Relaxed crystal structures

CdGeTeO6 (P312), relaxed in r2SCAN:
{"group": "P312", "cell": {"a": 5.05, "c": 4.877}, "sites": [["Cd", "1a", 0, 0, 0], ["Ge", "1d", "1/3", "2/3", 0.5], ["Te", "1f", "2/3", "1/3", 0.5], ["O", "6l", 0.0045, 0.373, 0.7164]]}

BaGeTeO6 (P-6c2), relaxed in r2SCAN:
{"group": "P-6c2", "cell": {"a": 5.109, "c": 11.669}, "sites": [["Ba", "2b", 0, 0, 0.25], ["Ge", "2c", "1/3", "2/3", 0], ["Te", "2e", "2/3", "1/3", 0], ["O", "12l", 0.0039, 0.3885, 0.093]]}

BaGeTeO6 (P312), relaxed in r2SCAN:
{"group": "P312", "cell": {"a": 5.11, "c": 5.848}, "sites": [["Ba", "1a", 0, 0, 0], ["Ge", "1d", "1/3", "2/3", 0.5], ["Te", "1f", "2/3", "1/3", 0.5], ["O", "6l", 0.0039, 0.3885, 0.6856]]}

BaGeWO6 (P312), relaxed in r2SCAN:
{"group": "P312", "cell": {"a": 5.14, "c": 5.724}, "sites": [["Ba", "1a", 0, 0, 0], ["Ge", "1d", "1/3", "2/3", 0.5], ["W", "1f", "2/3", "1/3", 0.5], ["O", "6l", 0.0031, 0.3984, 0.6889]]}
